Relaxed structures from a DFT study of Si at the Σ5 (210)[001] symmetric tilt grain boundary in fcc Rh

They can include metastable forms and reference structures, such as a clean host or a free molecule. Learned potentials proposed many of the starting structures, and made any amorphous part.

A periodic cell (Rh150Si), relaxed in r2SCAN with the first 25 atoms held:
151
Lattice="9.5015 -4.2492 0 0 8.4984 0 0 0 26.248" pbc="T T T"
Rh 6.651 -1.635 1.146
Rh 0.95 2.614 1.146
Rh 4.751 2.614 1.146
Rh 8.551 2.614 1.146
Rh 2.85 6.863 1.146
Rh 8.551 -3.368 1.787
Rh 2.85 0.881 1.787
Rh 6.651 0.881 1.787
Rh 0.95 5.13 1.787
Rh 4.751 5.13 1.787
Rh 8.551 -3.421 24.378
Rh 2.85 0.828 24.378
Rh 6.651 0.828 24.378
Rh 0.95 5.077 24.378
Rh 4.751 5.077 24.378
Rh 6.651 -1.704 25.025
Rh 0.95 2.545 25.025
Rh 4.751 2.545 25.025
Rh 8.551 2.545 25.025
Rh 2.85 6.794 25.025
Rh 0.95 0.021 26.214
Rh 4.751 0.021 26.214
Rh 8.551 0.021 26.214
Rh 2.85 4.27 26.214
Rh 6.651 4.27 26.214
Rh 4.749 -0.83 2.682
Rh 8.552 -0.834 2.685
Rh 2.852 3.419 2.682
Rh 6.65 3.423 2.683
Rh 0.951 7.672 2.683
Rh 6.648 -2.561 3.568
Rh 0.952 1.688 3.568
Rh 4.753 1.688 3.563
Rh 8.551 1.693 3.551
Rh 2.848 5.938 3.563
Rh 2.852 -0.001 4.365
Rh 6.646 -0.001 4.36
Rh 0.954 4.248 4.36
Rh 4.748 4.249 4.365
Rh 8.551 4.25 4.367
Rh 4.749 -1.716 5.228
Rh 8.551 -1.714 5.232
Rh 2.851 2.533 5.227
Rh 6.651 2.54 5.225
Rh 0.949 6.789 5.224
Rh 8.551 0.85 6.043
Rh 0.946 0.83 6.111
Rh 4.755 0.828 6.1
Rh 2.845 5.077 6.1
Rh 6.654 5.08 6.112
Rh 2.845 -0.865 6.89
Rh 6.655 -0.869 6.889
Rh 0.946 3.381 6.888
Rh 4.755 3.384 6.89
Rh 8.551 3.382 6.904
Rh 2.864 1.664 7.748
Rh 4.737 5.913 7.748
Rh 8.552 -2.578 7.783
Rh 6.649 1.685 7.759
Rh 0.952 5.934 7.76
Rh 8.552 -0.002 8.543
Rh 4.773 -0.052 8.615
Rh 2.828 4.197 8.615
Rh 0.942 -0.041 8.652
Rh 6.659 4.208 8.653
Rh 4.736 2.524 9.427
Rh 2.865 6.774 9.428
Rh 6.649 -1.736 9.463
Rh 0.952 2.513 9.462
Rh 8.551 2.525 9.471
Rh 2.891 0.786 10.263
Rh 6.625 0.796 10.315
Rh 0.975 5.045 10.314
Rh 4.71 5.035 10.264
Rh 8.551 -3.434 10.387
Si 8.551 -0.738 10.733
Rh 4.744 -0.913 11.239
Rh 2.855 3.336 11.238
Rh 6.639 3.288 11.231
Rh 0.962 7.537 11.23
Rh 6.479 -2.76 11.879
Rh 1.121 1.487 11.878
Rh 8.551 1.481 11.874
Rh 4.728 1.606 11.882
Rh 2.873 5.854 11.882
Rh 8.551 -1.64 12.777
Rh 2.875 -0.041 13.095
Rh 4.728 4.208 13.096
Rh 8.555 4.203 13.053
Rh 6.531 0.056 13.159
Rh 1.071 4.304 13.161
Rh 6.602 -2.483 14.284
Rh 4.736 1.733 14.28
Rh 8.551 1.742 14.255
Rh 0.998 1.765 14.284
Rh 2.864 5.982 14.28
Rh 6.655 3.442 14.92
Rh 0.949 7.691 14.921
Rh 4.734 -0.809 14.964
Rh 2.867 3.44 14.963
Rh 8.553 -0.759 15.103
Rh 8.551 -3.368 15.823
Rh 2.855 0.881 15.851
Rh 6.648 0.9 15.85
Rh 4.746 5.131 15.851
Rh 0.953 5.151 15.851
Rh 4.755 2.609 16.726
Rh 8.551 2.61 16.717
Rh 2.845 6.858 16.726
Rh 6.647 -1.641 16.754
Rh 0.953 2.608 16.754
Rh 0.946 0.036 17.514
Rh 4.757 0.038 17.539
Rh 2.845 4.288 17.538
Rh 6.655 4.285 17.513
Rh 8.551 0.051 17.573
Rh 8.551 -2.524 18.391
Rh 2.853 1.732 18.39
Rh 6.656 1.738 18.398
Rh 0.945 5.987 18.398
Rh 4.748 5.981 18.39
Rh 2.85 -0.824 19.269
Rh 6.654 -0.822 19.283
Rh 0.947 3.427 19.283
Rh 4.751 3.426 19.269
Rh 8.551 3.421 19.273
Rh 0.951 0.855 20.051
Rh 4.754 0.858 20.058
Rh 8.552 0.867 20.088
Rh 2.848 5.107 20.058
Rh 6.651 5.104 20.051
Rh 4.749 -1.704 20.934
Rh 8.552 -1.705 20.935
Rh 2.853 2.545 20.933
Rh 6.649 2.549 20.94
Rh 0.952 6.798 20.94
Rh 2.852 -0.008 21.801
Rh 6.651 -0.01 21.807
Rh 0.951 4.24 21.807
Rh 4.748 4.241 21.8
Rh 8.551 4.241 21.801
Rh 6.65 -2.581 22.591
Rh 0.952 1.668 22.592
Rh 4.752 1.669 22.596
Rh 8.552 1.672 22.604
Rh 2.85 5.918 22.596
Rh 4.75 -0.86 23.484
Rh 8.552 -0.861 23.484
Rh 2.852 3.388 23.484
Rh 6.651 3.391 23.486
Rh 0.951 7.641 23.486

A periodic cell (Rh149Si), relaxed in r2SCAN with the first 25 atoms held:
150
Lattice="9.5015 -4.2492 0 0 8.4984 0 0 0 26.248" pbc="T T T"
Rh 6.651 -1.635 1.146
Rh 0.95 2.614 1.146
Rh 4.751 2.614 1.146
Rh 8.551 2.614 1.146
Rh 2.85 6.863 1.146
Rh 8.551 -3.368 1.787
Rh 2.85 0.881 1.787
Rh 6.651 0.881 1.787
Rh 0.95 5.13 1.787
Rh 4.751 5.13 1.787
Rh 8.551 -3.421 24.378
Rh 2.85 0.828 24.378
Rh 6.651 0.828 24.378
Rh 0.95 5.077 24.378
Rh 4.751 5.077 24.378
Rh 6.651 -1.704 25.025
Rh 0.95 2.545 25.025
Rh 4.751 2.545 25.025
Rh 8.551 2.545 25.025
Rh 2.85 6.794 25.025
Rh 0.95 0.021 26.214
Rh 4.751 0.021 26.214
Rh 8.551 0.021 26.214
Rh 2.85 4.27 26.214
Rh 6.651 4.27 26.214
Rh 4.751 -0.818 2.694
Rh 8.552 -0.818 2.696
Rh 2.851 3.43 2.695
Rh 6.651 3.431 2.696
Rh 0.951 7.68 2.694
Rh 6.651 -2.54 3.58
Rh 0.95 1.71 3.58
Rh 4.751 1.71 3.58
Rh 8.551 1.71 3.58
Rh 2.85 5.958 3.581
Rh 2.85 0.025 4.38
Rh 6.65 0.026 4.38
Rh 0.95 4.274 4.382
Rh 4.75 4.275 4.382
Rh 8.551 4.275 4.38
Rh 4.75 -1.679 5.251
Rh 8.551 -1.679 5.251
Rh 2.85 2.57 5.252
Rh 6.65 2.57 5.251
Rh 0.95 6.819 5.251
Rh 0.95 0.875 6.132
Rh 4.751 0.876 6.132
Rh 8.552 0.875 6.131
Rh 2.851 5.125 6.132
Rh 6.651 5.124 6.131
Rh 2.85 -0.813 6.916
Rh 6.651 -0.814 6.916
Rh 0.951 3.434 6.921
Rh 4.75 3.434 6.921
Rh 8.551 3.435 6.916
Rh 8.553 -2.512 7.802
Rh 2.851 1.737 7.807
Rh 6.651 1.737 7.802
Rh 0.95 5.987 7.8
Rh 4.752 5.987 7.801
Rh 0.952 0.036 8.672
Rh 4.75 0.036 8.672
Rh 8.55 0.034 8.672
Rh 2.851 4.282 8.672
Rh 6.654 4.284 8.672
Rh 6.655 -1.649 9.464
Rh 0.948 2.6 9.472
Rh 4.753 2.6 9.472
Rh 8.548 2.6 9.463
Rh 2.851 6.85 9.463
Rh 8.556 -3.375 10.364
Rh 2.85 0.869 10.368
Rh 6.646 0.874 10.364
Rh 0.948 5.123 10.353
Rh 4.753 5.123 10.354
Rh 4.758 -0.829 11.26
Rh 8.556 -0.827 11.27
Rh 2.851 3.414 11.264
Rh 6.647 3.422 11.27
Rh 0.944 7.669 11.26
Rh 6.648 -2.537 11.905
Rh 0.951 1.704 11.927
Rh 4.75 1.704 11.927
Rh 8.556 1.713 11.904
Rh 2.85 5.942 11.893
Rh 2.852 -0.059 13.066
Rh 6.645 -0.001 13.092
Rh 0.956 4.222 13.098
Rh 4.747 4.221 13.098
Rh 8.559 4.247 13.092
Rh 6.66 -2.616 14.271
Rh 1.062 1.595 14.326
Rh 4.638 1.595 14.325
Rh 8.541 1.633 14.27
Rh 2.85 5.884 14.264
Rh 4.743 -0.884 14.911
Rh 8.563 -0.89 14.901
Rh 2.85 3.393 14.934
Rh 6.642 3.359 14.902
Rh 0.961 7.614 14.911
Rh 8.565 -3.431 15.801
Si 2.85 0.761 15.841
Rh 6.638 0.818 15.801
Rh 0.943 5.073 15.815
Rh 4.758 5.073 15.816
Rh 6.659 -1.706 16.699
Rh 0.956 2.548 16.703
Rh 4.745 2.548 16.703
Rh 8.545 2.544 16.699
Rh 2.851 6.836 16.67
Rh 0.963 -0.01 17.484
Rh 4.738 -0.01 17.483
Rh 8.545 -0.013 17.495
Rh 2.851 4.231 17.509
Rh 6.658 4.236 17.495
Rh 2.85 1.683 18.327
Rh 8.552 -2.568 18.366
Rh 6.651 1.681 18.365
Rh 0.952 5.937 18.361
Rh 4.749 5.937 18.361
Rh 2.85 -0.863 19.244
Rh 0.951 3.381 19.249
Rh 4.75 3.38 19.248
Rh 8.549 3.379 19.25
Rh 6.654 -0.871 19.25
Rh 0.951 0.823 20.028
Rh 4.75 0.823 20.027
Rh 8.551 0.822 20.035
Rh 2.851 5.07 20.031
Rh 6.652 5.071 20.035
Rh 4.75 -1.73 20.913
Rh 8.55 -1.732 20.911
Rh 2.851 2.52 20.925
Rh 6.653 2.518 20.911
Rh 0.952 6.768 20.913
Rh 2.85 -0.026 21.782
Rh 6.652 -0.031 21.788
Rh 0.948 4.221 21.787
Rh 4.752 4.22 21.787
Rh 8.55 4.219 21.787
Rh 6.65 -2.596 22.584
Rh 0.947 1.653 22.581
Rh 4.755 1.653 22.581
Rh 8.553 1.653 22.584
Rh 2.851 5.905 22.583
Rh 4.751 -0.87 23.472
Rh 8.552 -0.872 23.472
Rh 2.851 3.375 23.467
Rh 6.651 3.378 23.471
Rh 0.95 7.628 23.471

A periodic cell (Rh149Si), relaxed in r2SCAN with the first 25 atoms held:
150
Lattice="9.5015 -4.2492 0 0 8.4984 0 0 0 26.248" pbc="T T T"
Rh 6.651 -1.635 1.146
Rh 0.95 2.614 1.146
Rh 4.751 2.614 1.146
Rh 8.551 2.614 1.146
Rh 2.85 6.863 1.146
Rh 8.551 -3.368 1.787
Rh 2.85 0.881 1.787
Rh 6.651 0.881 1.787
Rh 0.95 5.13 1.787
Rh 4.751 5.13 1.787
Rh 8.551 -3.421 24.378
Rh 2.85 0.828 24.378
Rh 6.651 0.828 24.378
Rh 0.95 5.077 24.378
Rh 4.751 5.077 24.378
Rh 6.651 -1.704 25.025
Rh 0.95 2.545 25.025
Rh 4.751 2.545 25.025
Rh 8.551 2.545 25.025
Rh 2.85 6.794 25.025
Rh 0.95 0.021 26.214
Rh 4.751 0.021 26.214
Rh 8.551 0.021 26.214
Rh 2.85 4.27 26.214
Rh 6.651 4.27 26.214
Rh 4.751 -0.817 2.695
Rh 8.551 -0.817 2.694
Rh 2.85 3.433 2.695
Rh 6.651 3.432 2.695
Rh 0.95 7.68 2.698
Rh 6.651 -2.537 3.579
Rh 0.95 1.712 3.58
Rh 4.75 1.712 3.579
Rh 8.551 1.711 3.584
Rh 2.85 5.96 3.583
Rh 2.849 0.028 4.38
Rh 6.65 0.028 4.38
Rh 0.949 4.277 4.381
Rh 4.751 4.277 4.38
Rh 8.551 4.278 4.38
Rh 4.752 -1.676 5.251
Rh 8.551 -1.674 5.251
Rh 2.849 2.575 5.25
Rh 6.648 2.573 5.251
Rh 0.95 6.821 5.258
Rh 0.95 0.883 6.13
Rh 4.75 0.88 6.129
Rh 8.549 0.88 6.135
Rh 2.853 5.129 6.135
Rh 6.652 5.13 6.129
Rh 2.852 -0.807 6.914
Rh 6.651 -0.809 6.918
Rh 0.95 3.443 6.922
Rh 4.749 3.44 6.918
Rh 8.549 3.442 6.914
Rh 8.554 -2.503 7.803
Rh 2.849 1.746 7.803
Rh 6.651 1.74 7.806
Rh 0.95 5.99 7.803
Rh 4.75 5.989 7.806
Rh 0.95 0.04 8.667
Rh 4.751 0.04 8.663
Rh 8.552 0.038 8.685
Rh 2.849 4.287 8.684
Rh 6.65 4.29 8.663
Rh 6.652 -1.643 9.463
Rh 0.949 2.613 9.473
Rh 4.749 2.605 9.463
Rh 8.55 2.607 9.459
Rh 2.851 6.857 9.459
Rh 8.548 -3.366 10.352
Rh 2.853 0.883 10.352
Rh 6.657 0.866 10.357
Rh 0.949 5.137 10.395
Rh 4.744 5.117 10.358
Rh 4.755 -0.819 11.248
Rh 6.645 3.431 11.248
Rh 0.95 7.657 11.247
Rh 8.599 -0.814 11.355
Rh 2.803 3.435 11.352
Rh 6.646 -2.539 11.898
Rh 0.95 1.675 11.896
Rh 4.755 1.71 11.899
Rh 8.539 1.735 11.912
Rh 2.86 5.982 11.912
Rh 2.863 0.014 13.089
Rh 6.613 0.006 13.087
Si 0.953 3.96 13.111
Rh 4.79 4.255 13.088
Rh 8.54 4.265 13.09
Rh 6.647 -2.601 14.275
Rh 0.951 1.61 14.279
Rh 4.754 1.648 14.275
Rh 8.545 1.671 14.252
Rh 2.857 5.92 14.252
Rh 8.597 -0.867 14.809
Rh 2.806 3.381 14.811
Rh 4.757 -0.871 14.916
Rh 6.646 3.379 14.916
Rh 0.952 7.605 14.92
Rh 8.549 -3.421 15.816
Rh 2.854 0.828 15.817
Rh 6.659 0.811 15.806
Rh 0.95 5.082 15.773
Rh 4.743 5.061 15.807
Rh 6.651 -1.702 16.703
Rh 4.751 2.547 16.703
Rh 8.55 2.548 16.702
Rh 0.95 2.554 16.693
Rh 2.851 6.798 16.702
Rh 0.951 -0.019 17.5
Rh 4.753 -0.018 17.503
Rh 8.553 -0.021 17.482
Rh 2.85 4.228 17.482
Rh 6.651 4.231 17.502
Rh 8.553 -2.561 18.365
Rh 2.849 1.688 18.365
Rh 6.652 1.682 18.361
Rh 0.95 5.932 18.363
Rh 4.75 5.931 18.361
Rh 6.652 -0.869 19.248
Rh 0.95 3.383 19.243
Rh 4.75 3.38 19.247
Rh 2.853 -0.868 19.25
Rh 8.549 3.382 19.25
Rh 0.951 0.821 20.033
Rh 4.751 0.819 20.035
Rh 8.549 0.819 20.028
Rh 2.854 5.068 20.028
Rh 6.652 5.068 20.035
Rh 4.753 -1.734 20.917
Rh 8.552 -1.732 20.917
Rh 2.851 2.517 20.918
Rh 6.65 2.515 20.916
Rh 0.951 6.762 20.909
Rh 2.85 -0.032 21.787
Rh 6.651 -0.031 21.788
Rh 0.95 4.216 21.787
Rh 4.751 4.218 21.788
Rh 8.552 4.218 21.787
Rh 6.652 -2.597 22.584
Rh 0.951 1.652 22.583
Rh 4.751 1.651 22.584
Rh 8.552 1.651 22.579
Rh 2.851 5.9 22.579
Rh 4.751 -0.873 23.472
Rh 8.552 -0.872 23.473
Rh 2.851 3.377 23.473
Rh 6.652 3.376 23.471
Rh 0.951 7.625 23.468

A slab (Rh150Si, net moment 6.5 μB), relaxed in r2SCAN with the first 25 atoms held:
151
Lattice="9.5015 -4.2492 0 0 8.4984 0 0 0 37.74" pbc="T T F"
Rh 8.548 -3.457 17.471
Rh 2.847 0.792 17.471
Rh 6.647 0.792 17.471
Rh 0.946 5.041 17.471
Rh 4.747 5.041 17.471
Rh 6.647 -1.758 18.122
Rh 0.947 2.491 18.122
Rh 4.747 2.491 18.122
Rh 8.548 2.491 18.122
Rh 2.847 6.74 18.122
Rh 0.947 0.028 19.313
Rh 4.747 0.028 19.313
Rh 8.548 0.028 19.313
Rh 2.847 4.278 19.313
Rh 6.647 4.278 19.313
Rh 6.647 -1.56 20.485
Rh 0.947 2.688 20.485
Rh 4.747 2.688 20.485
Rh 8.548 2.688 20.485
Rh 2.847 6.938 20.485
Rh 8.548 -3.306 21.118
Rh 2.847 0.943 21.118
Rh 6.647 0.943 21.118
Rh 0.946 5.192 21.118
Rh 4.747 5.192 21.118
Si 8.546 -1.844 5.968
Rh 6.738 -0.124 6.429
Rh 0.852 4.124 6.43
Rh 8.546 4.232 6.424
Rh 2.864 -0.092 6.488
Rh 4.726 4.157 6.487
Rh 6.617 -2.647 7.234
Rh 0.973 1.602 7.234
Rh 4.749 1.612 7.248
Rh 2.841 5.862 7.248
Rh 8.546 1.639 7.265
Rh 4.772 -0.946 7.983
Rh 2.817 3.304 7.983
Rh 6.65 3.302 7.989
Rh 0.939 7.552 7.99
Rh 8.545 -0.902 8.14
Rh 8.546 -3.478 8.923
Rh 2.863 0.778 8.924
Rh 6.642 0.788 8.912
Rh 0.949 5.037 8.913
Rh 4.728 5.027 8.925
Rh 6.64 -1.759 9.789
Rh 0.95 2.491 9.789
Rh 4.747 2.497 9.765
Rh 8.546 2.491 9.765
Rh 2.843 6.746 9.765
Rh 0.949 -0.067 10.587
Rh 4.757 -0.07 10.591
Rh 8.546 -0.057 10.649
Rh 2.834 4.179 10.591
Rh 6.643 4.182 10.587
Rh 8.547 -2.626 11.455
Rh 2.854 1.623 11.453
Rh 6.646 1.634 11.461
Rh 0.945 5.883 11.462
Rh 4.737 5.872 11.454
Rh 2.85 -0.93 12.311
Rh 6.644 -0.93 12.326
Rh 0.949 3.32 12.327
Rh 4.743 3.32 12.311
Rh 8.547 3.323 12.316
Rh 0.949 0.762 13.124
Rh 4.749 0.761 13.128
Rh 8.547 0.769 13.143
Rh 2.844 5.011 13.128
Rh 6.643 5.012 13.123
Rh 4.744 -1.782 14.018
Rh 8.547 -1.782 14.018
Rh 2.849 2.467 14.018
Rh 6.648 2.471 14.013
Rh 0.945 6.72 14.013
Rh 2.849 -0.082 14.87
Rh 6.648 -0.082 14.875
Rh 0.947 4.167 14.875
Rh 4.746 4.167 14.87
Rh 8.548 4.17 14.874
Rh 6.645 -2.649 15.67
Rh 0.947 1.601 15.67
Rh 4.748 1.602 15.671
Rh 8.547 1.604 15.675
Rh 2.845 5.852 15.671
Rh 4.747 -0.913 16.568
Rh 8.548 -0.912 16.57
Rh 2.848 3.337 16.568
Rh 6.647 3.337 16.566
Rh 0.947 7.586 16.565
Rh 4.747 -0.757 22.038
Rh 8.548 -0.757 22.037
Rh 2.847 3.492 22.038
Rh 6.648 3.492 22.037
Rh 0.947 7.742 22.038
Rh 6.648 -2.474 22.91
Rh 0.947 1.775 22.91
Rh 4.747 1.775 22.91
Rh 8.548 1.775 22.91
Rh 2.847 6.025 22.91
Rh 2.847 0.09 23.712
Rh 6.648 0.09 23.712
Rh 0.947 4.339 23.712
Rh 4.747 4.339 23.712
Rh 8.548 4.339 23.712
Rh 4.747 -1.618 24.595
Rh 8.547 -1.618 24.595
Rh 2.846 2.631 24.595
Rh 6.647 2.632 24.595
Rh 0.946 6.881 24.595
Rh 0.947 0.937 25.454
Rh 4.747 0.937 25.454
Rh 8.548 0.937 25.454
Rh 2.847 5.186 25.454
Rh 6.648 5.186 25.454
Rh 2.846 -0.752 26.27
Rh 6.647 -0.752 26.27
Rh 0.946 3.498 26.27
Rh 4.746 3.498 26.27
Rh 8.547 3.498 26.27
Rh 8.547 -2.447 27.141
Rh 2.846 1.802 27.141
Rh 6.647 1.802 27.141
Rh 0.946 6.052 27.141
Rh 4.747 6.051 27.141
Rh 0.945 0.113 27.977
Rh 4.746 0.113 27.977
Rh 8.546 0.113 27.977
Rh 2.846 4.362 27.977
Rh 6.646 4.362 27.977
Rh 6.646 -1.592 28.813
Rh 0.945 2.657 28.813
Rh 4.746 2.657 28.813
Rh 8.547 2.657 28.813
Rh 2.846 6.906 28.813
Rh 8.546 -3.331 29.726
Rh 2.845 0.918 29.726
Rh 6.646 0.918 29.726
Rh 0.945 5.168 29.726
Rh 4.745 5.168 29.725
Rh 4.746 -0.763 30.488
Rh 8.547 -0.764 30.488
Rh 2.846 3.486 30.488
Rh 6.646 3.486 30.488
Rh 0.945 7.735 30.488
Rh 6.647 -2.457 31.246
Rh 0.946 1.792 31.246
Rh 4.747 1.792 31.246
Rh 8.547 1.792 31.246
Rh 2.846 6.041 31.246

A slab (Rh149Si, net moment 7.9 μB), relaxed in r2SCAN with the first 25 atoms held:
150
Lattice="9.5015 -4.2492 0 0 8.4984 0 0 0 37.74" pbc="T T F"
Rh 8.548 -3.457 17.471
Rh 2.847 0.792 17.471
Rh 6.647 0.792 17.471
Rh 0.946 5.041 17.471
Rh 4.747 5.041 17.471
Rh 6.647 -1.758 18.122
Rh 0.947 2.491 18.122
Rh 4.747 2.491 18.122
Rh 8.548 2.491 18.122
Rh 2.847 6.74 18.122
Rh 0.947 0.028 19.313
Rh 4.747 0.028 19.313
Rh 8.548 0.028 19.313
Rh 2.847 4.278 19.313
Rh 6.647 4.278 19.313
Rh 6.647 -1.56 20.485
Rh 0.947 2.688 20.485
Rh 4.747 2.688 20.485
Rh 8.548 2.688 20.485
Rh 2.847 6.938 20.485
Rh 8.548 -3.306 21.118
Rh 2.847 0.943 21.118
Rh 6.647 0.943 21.118
Rh 0.946 5.192 21.118
Rh 4.747 5.192 21.118
Rh 2.845 -0.076 6.494
Rh 6.646 -0.076 6.494
Rh 0.945 4.173 6.494
Rh 4.746 4.173 6.494
Rh 8.546 4.173 6.494
Rh 6.646 -2.636 7.256
Rh 0.945 1.614 7.256
Rh 4.746 1.614 7.256
Rh 8.546 1.614 7.256
Rh 2.845 5.863 7.256
Rh 4.745 -0.954 8.012
Rh 8.545 -0.954 8.012
Rh 2.845 3.295 8.012
Rh 6.645 3.295 8.012
Rh 0.944 7.544 8.012
Rh 8.546 -3.464 8.923
Rh 2.845 0.785 8.923
Rh 6.646 0.785 8.923
Rh 0.945 5.034 8.923
Rh 4.745 5.034 8.923
Rh 6.646 -1.755 9.776
Rh 0.945 2.495 9.776
Rh 4.746 2.495 9.776
Rh 8.546 2.495 9.776
Rh 2.845 6.744 9.776
Rh 0.945 -0.071 10.595
Rh 4.746 -0.071 10.595
Rh 8.547 -0.071 10.595
Rh 2.846 4.178 10.595
Rh 6.646 4.178 10.595
Rh 8.547 -2.624 11.459
Rh 2.845 1.626 11.459
Rh 6.646 1.625 11.459
Rh 0.945 5.875 11.459
Rh 4.746 5.875 11.459
Rh 2.846 -0.932 12.316
Rh 6.647 -0.932 12.316
Rh 0.946 3.318 12.316
Rh 4.747 3.318 12.316
Rh 8.547 3.318 12.316
Rh 0.946 0.76 13.127
Rh 4.746 0.76 13.127
Rh 8.547 0.76 13.127
Rh 2.846 5.009 13.127
Rh 6.646 5.009 13.127
Rh 4.747 -1.781 14.018
Rh 8.547 -1.781 14.018
Rh 2.846 2.468 14.018
Rh 6.647 2.468 14.018
Rh 0.946 6.717 14.018
Rh 2.847 -0.083 14.872
Rh 6.648 -0.083 14.872
Rh 0.947 4.167 14.872
Rh 4.748 4.167 14.872
Rh 8.548 4.167 14.872
Rh 6.647 -2.648 15.671
Rh 0.946 1.601 15.671
Rh 4.746 1.601 15.671
Rh 8.547 1.601 15.671
Rh 2.846 5.85 15.67
Rh 4.747 -0.913 16.567
Rh 8.548 -0.913 16.567
Rh 2.847 3.337 16.567
Rh 6.648 3.337 16.567
Rh 0.947 7.586 16.567
Rh 4.748 -0.755 22.037
Rh 8.547 -0.755 22.035
Rh 2.848 3.495 22.035
Rh 6.647 3.494 22.037
Rh 0.947 7.742 22.037
Rh 6.645 -2.473 22.909
Rh 0.946 1.774 22.905
Rh 4.749 1.776 22.91
Rh 8.547 1.778 22.912
Rh 2.847 6.028 22.912
Rh 2.849 0.093 23.713
Rh 6.65 0.091 23.71
Rh 0.947 4.343 23.711
Rh 4.745 4.341 23.711
Rh 8.546 4.342 23.713
Rh 4.748 -1.614 24.595
Rh 8.541 -1.615 24.591
Rh 2.853 2.634 24.591
Rh 6.645 2.635 24.595
Rh 0.946 6.886 24.598
Rh 0.947 0.942 25.452
Rh 4.751 0.938 25.453
Rh 8.542 0.943 25.459
Rh 2.852 5.192 25.459
Rh 6.644 5.188 25.452
Rh 0.945 3.513 26.216
Rh 2.845 -0.746 26.274
Rh 6.649 -0.75 26.28
Rh 4.744 3.499 26.281
Rh 8.547 3.503 26.274
Rh 8.548 -2.445 27.135
Rh 2.845 1.805 27.134
Rh 6.649 1.807 27.143
Rh 0.945 6.052 27.148
Rh 4.744 6.056 27.142
Rh 0.945 0.115 27.981
Rh 4.758 0.106 27.965
Rh 8.55 0.105 27.99
Rh 2.842 4.355 27.99
Rh 6.635 4.356 27.965
Rh 6.657 -1.602 28.826
Rh 4.734 2.647 28.826
Rh 0.946 2.684 28.773
Rh 8.546 2.664 28.823
Rh 2.846 6.913 28.822
Rh 8.541 -3.327 29.746
Rh 2.85 0.923 29.745
Rh 6.648 0.919 29.713
Rh 0.944 5.183 29.727
Rh 4.743 5.168 29.713
Rh 4.754 -0.77 30.494
Rh 8.59 -0.79 30.534
Rh 2.802 3.461 30.535
Rh 6.637 3.478 30.494
Rh 0.945 7.751 30.509
Si 0.946 1.752 30.955
Rh 6.622 -2.472 31.252
Rh 4.77 1.778 31.252
Rh 8.536 1.791 31.254
Rh 2.856 6.041 31.253
